Relaxed surfaces of Hf2P2O9 (Cmce)

Miller indices refer to the conventional cell with roughly a = 6.6 Å, b = 8.7 Å, c = 11.8 Å. A slab's termination, or an adsorbate's site, needn't be the most stable one. Unless it was free, the lattice is the bulk crystal's, which may come from another functional.

A (100) slab (16 Hf, 72 O and 16 P atoms), relaxed in r2SCAN:
104
Lattice="8.6605 0 0 0 11.8642 0 0 0 27.244" pbc="T T F"
O 7.022 0.789 7.532
O 2.692 5.143 7.532
O 5.969 6.721 7.532
O 1.638 11.075 7.532
O 3.019 2.735 8.427
O 7.349 3.197 8.427
O 1.311 8.667 8.427
O 5.641 9.129 8.427
O 4.33 0 8.5
O 0 5.932 8.5
P 7.683 1.708 8.582
P 3.353 4.224 8.582
P 5.308 7.641 8.582
P 0.978 10.156 8.582
Hf 2.514 0.722 8.729
O 0.522 1.516 8.716
O 4.853 4.416 8.716
Hf 6.844 5.21 8.729
Hf 1.817 6.654 8.729
O 3.808 7.448 8.716
O 8.138 10.348 8.716
Hf 6.147 11.142 8.729
O 6.962 1.076 9.856
O 2.632 4.856 9.856
O 6.028 7.008 9.856
O 1.698 10.788 9.856
O 2.706 1.007 10.796
O 7.036 4.925 10.796
O 1.625 6.939 10.796
O 5.955 10.857 10.796
O 0 0 11.964
Hf 6.887 0.758 11.957
O 4.89 1.449 11.995
P 3.417 1.74 11.988
O 7.473 2.715 11.996
O 3.143 3.217 11.996
P 7.747 4.192 11.988
O 0.559 4.483 11.995
Hf 2.557 5.175 11.957
O 4.33 5.932 11.964
Hf 6.104 6.69 11.957
O 8.101 7.381 11.995
P 0.914 7.672 11.988
O 5.518 8.647 11.996
O 1.187 9.149 11.996
P 5.244 10.124 11.988
O 3.771 10.415 11.995
Hf 1.773 11.107 11.957
O 2.664 1 13.128
O 6.994 4.932 13.128
O 1.666 6.932 13.128
O 5.997 10.864 13.128
O 6.994 1 14.116
O 2.664 4.932 14.116
O 5.997 6.932 14.116
O 1.666 10.864 14.116
O 0.559 1.449 15.249
O 3.143 2.715 15.248
O 7.473 3.217 15.248
O 4.89 4.483 15.249
O 3.771 7.381 15.249
O 1.187 8.647 15.248
O 5.518 9.149 15.248
O 8.101 10.415 15.249
O 4.33 0 15.28
Hf 2.557 0.758 15.287
P 7.747 1.74 15.256
P 3.417 4.192 15.256
Hf 6.887 5.175 15.287
O 0 5.932 15.28
Hf 1.773 6.69 15.287
P 5.244 7.672 15.256
P 0.914 10.124 15.256
Hf 6.104 11.107 15.287
O 7.036 1.007 16.448
O 2.706 4.925 16.448
O 5.955 6.939 16.448
O 1.625 10.857 16.448
O 2.632 1.076 17.388
O 6.962 4.856 17.388
O 1.698 7.008 17.388
O 6.028 10.788 17.388
Hf 6.844 0.722 18.515
O 4.853 1.516 18.528
O 0.522 4.416 18.528
Hf 2.514 5.21 18.515
Hf 6.147 6.654 18.515
O 8.138 7.448 18.528
O 3.808 10.348 18.528
Hf 1.817 11.142 18.515
O 0 0 18.744
P 3.353 1.708 18.662
P 7.683 4.224 18.662
O 4.33 5.932 18.744
P 0.978 7.641 18.662
P 5.308 10.156 18.662
O 7.349 2.735 18.817
O 3.019 3.197 18.817
O 5.641 8.667 18.817
O 1.311 9.129 18.817
O 2.692 0.789 19.712
O 7.022 5.143 19.712
O 1.638 6.721 19.712
O 5.969 11.075 19.712
